Relaxed structures from a DFT study of W (Im-3m); in shear on (001) along [100]

They can include metastable forms, forms that only their symmetry keeps from distorting, and reference structures, such as a clean host or a free molecule. Many lattices were held, and may come from another functional.

The crystal (W), relaxed in r2SCAN with its shear strain held at 1.4% and its other strains free:
{"group": "Fmmm", "cell": {"a": 3.167, "b": 4.447, "c": 4.51}, "sites": [["W", "4a", 0, 0, 0]]}

The crystal (W), relaxed in r2SCAN with its shear strain held at 3.5% and its other strains free:
{"group": "C2/m", "cell": {"a": 4.401, "b": 3.169, "c": 3.166, "beta": 133.97}, "sites": [["W", "2a", 0, 0, 0]]}

The crystal (W), relaxed in r2SCAN with its shear strain held at 7% and its other strains free:
{"group": "C2/m", "cell": {"a": 4.325, "b": 3.175, "c": 3.164, "beta": 132.87}, "sites": [["W", "2a", 0, 0, 0]]}

The crystal (W), relaxed in r2SCAN with its shear strain held at 10.5% and its other strains free:
{"group": "C2/m", "cell": {"a": 4.251, "b": 3.185, "c": 3.159, "beta": 131.67}, "sites": [["W", "2a", 0, 0, 0]]}

The crystal (W), relaxed in r2SCAN with its shear strain held at 14% and its other strains free:
{"group": "C2/m", "cell": {"a": 4.18, "b": 3.199, "c": 3.148, "beta": 130.32}, "sites": [["W", "2a", 0, 0, 0]]}

The crystal (W), relaxed in r2SCAN with its shear strain held at 17.5% and its other strains free:
{"group": "C2/m", "cell": {"a": 4.113, "b": 3.218, "c": 3.13, "beta": 128.78}, "sites": [["W", "2a", 0, 0, 0]]}

The crystal (W), relaxed in r2SCAN with its shear strain held at 21% and its other strains free:
{"group": "C2/m", "cell": {"a": 4.05, "b": 3.243, "c": 3.098, "beta": 126.91}, "sites": [["W", "2a", 0, 0, 0]]}

The crystal (W), relaxed in r2SCAN with its shear strain held at 28% and its other strains free:
{"group": "C2/m", "cell": {"a": 4.507, "b": 2.955, "c": 2.697, "beta": 113.68}, "sites": [["W", "2a", 0, 0, 0]]}

The crystal (W), relaxed in r2SCAN with its shear strain held at 26.25% and its other strains free:
{"group": "C2/m", "cell": {"a": 4.06, "b": 3.214, "c": 2.972, "beta": 121.81}, "sites": [["W", "2a", 0, 0, 0]]}

The crystal (W), relaxed in r2SCAN with its shear strain held at 25.38% and its other strains free:
{"group": "C2/m", "cell": {"a": 3.998, "b": 3.272, "c": 3.017, "beta": 123.61}, "sites": [["W", "2a", 0, 0, 0]]}

The crystal (W), relaxed in r2SCAN with its shear strain held at 23.72% and its other strains free:
{"group": "C2/m", "cell": {"a": 4.006, "b": 3.27, "c": 3.056, "beta": 125.12}, "sites": [["W", "2a", 0, 0, 0]]}

The crystal (W), relaxed in r2SCAN with its shear strain held at 24.5% and its other strains free:
{"group": "C2/m", "cell": {"a": 3.998, "b": 3.273, "c": 3.042, "beta": 124.53}, "sites": [["W", "2a", 0, 0, 0]]}

The crystal (W), relaxed in PBEsol with its shear strain held at 1.4% and its other strains free:
{"group": "Fmmm", "cell": {"a": 3.154, "b": 4.429, "c": 4.491}, "sites": [["W", "4a", 0, 0, 0]]}

The crystal (W), relaxed in PBEsol with its shear strain held at 3.5% and its other strains free:
{"group": "C2/m", "cell": {"a": 4.382, "b": 3.156, "c": 3.153, "beta": 133.97}, "sites": [["W", "2a", 0, 0, 0]]}

The crystal (W), relaxed in PBEsol with its shear strain held at 7% and its other strains free:
{"group": "C2/m", "cell": {"a": 4.308, "b": 3.161, "c": 3.151, "beta": 132.86}, "sites": [["W", "2a", 0, 0, 0]]}

The crystal (W), relaxed in PBEsol with its shear strain held at 10.5% and its other strains free:
{"group": "C2/m", "cell": {"a": 4.234, "b": 3.171, "c": 3.145, "beta": 131.66}, "sites": [["W", "2a", 0, 0, 0]]}

The crystal (W), relaxed in PBEsol with its shear strain held at 14% and its other strains free:
{"group": "C2/m", "cell": {"a": 4.164, "b": 3.185, "c": 3.135, "beta": 130.3}, "sites": [["W", "2a", 0, 0, 0]]}

The crystal (W), relaxed in PBEsol with its shear strain held at 17.5% and its other strains free:
{"group": "C2/m", "cell": {"a": 4.098, "b": 3.203, "c": 3.115, "beta": 128.72}, "sites": [["W", "2a", 0, 0, 0]]}

The crystal (W), relaxed in PBEsol with its shear strain held at 21% and its other strains free:
{"group": "C2/m", "cell": {"a": 4.04, "b": 3.224, "c": 3.083, "beta": 126.81}, "sites": [["W", "2a", 0, 0, 0]]}

The crystal (W), relaxed in PBEsol with its shear strain held at 24.5% and its other strains free:
{"group": "C2/m", "cell": {"a": 4.032, "b": 3.212, "c": 3.007, "beta": 123.65}, "sites": [["W", "2a", 0, 0, 0]]}

The crystal (W), relaxed in PBEsol with its shear strain held at 28% and its other strains free:
{"group": "C2/m", "cell": {"a": 4.474, "b": 2.956, "c": 2.682, "beta": 113.7}, "sites": [["W", "2a", 0, 0, 0]]}

The crystal (W), relaxed in PBEsol with its shear strain held at 22.47% and its other strains free:
{"group": "C2/m", "cell": {"a": 4.021, "b": 3.231, "c": 3.062, "beta": 125.83}, "sites": [["W", "2a", 0, 0, 0]]}

The crystal (W), relaxed in PBEsol with its shear strain held at 23.99% and its other strains free:
{"group": "C2/m", "cell": {"a": 4.017, "b": 3.227, "c": 3.027, "beta": 124.42}, "sites": [["W", "2a", 0, 0, 0]]}

The crystal (W), relaxed in PBEsol with its shear strain held at 23.49% and its other strains free:
{"group": "C2/m", "cell": {"a": 4.013, "b": 3.233, "c": 3.041, "beta": 124.98}, "sites": [["W", "2a", 0, 0, 0]]}

The crystal (W), relaxed in RPBE with its shear strain held at 1.4% and its other strains free:
{"group": "Fmmm", "cell": {"a": 3.196, "b": 4.488, "c": 4.551}, "sites": [["W", "4a", 0, 0, 0]]}

The crystal (W), relaxed in RPBE with its shear strain held at 3.5% and its other strains free:
{"group": "C2/m", "cell": {"a": 4.441, "b": 3.198, "c": 3.195, "beta": 133.97}, "sites": [["W", "2a", 0, 0, 0]]}

The crystal (W), relaxed in RPBE with its shear strain held at 7% and its other strains free:
{"group": "C2/m", "cell": {"a": 4.365, "b": 3.204, "c": 3.193, "beta": 132.86}, "sites": [["W", "2a", 0, 0, 0]]}

The crystal (W), relaxed in RPBE with its shear strain held at 10.5% and its other strains free:
{"group": "C2/m", "cell": {"a": 4.291, "b": 3.214, "c": 3.188, "beta": 131.66}, "sites": [["W", "2a", 0, 0, 0]]}

The crystal (W), relaxed in RPBE with its shear strain held at 14% and its other strains free:
{"group": "C2/m", "cell": {"a": 4.22, "b": 3.229, "c": 3.177, "beta": 130.3}, "sites": [["W", "2a", 0, 0, 0]]}

The crystal (W), relaxed in RPBE with its shear strain held at 17.5% and its other strains free:
{"group": "C2/m", "cell": {"a": 4.154, "b": 3.247, "c": 3.157, "beta": 128.71}, "sites": [["W", "2a", 0, 0, 0]]}

The crystal (W), relaxed in RPBE with its shear strain held at 21% and its other strains free:
{"group": "C2/m", "cell": {"a": 4.094, "b": 3.27, "c": 3.123, "beta": 126.78}, "sites": [["W", "2a", 0, 0, 0]]}

The crystal (W), relaxed in RPBE with its shear strain held at 24.5% and its other strains free:
{"group": "C2/m", "cell": {"a": 4.084, "b": 3.262, "c": 3.047, "beta": 123.66}, "sites": [["W", "2a", 0, 0, 0]]}

The crystal (W), relaxed in RPBE with its shear strain held at 28% and its other strains free:
{"group": "C2/m", "cell": {"a": 4.54, "b": 2.991, "c": 2.724, "beta": 113.76}, "sites": [["W", "2a", 0, 0, 0]]}

The crystal (W), relaxed in RPBE with its shear strain held at 22.61% and its other strains free:
{"group": "C2/m", "cell": {"a": 4.073, "b": 3.28, "c": 3.098, "beta": 125.69}, "sites": [["W", "2a", 0, 0, 0]]}
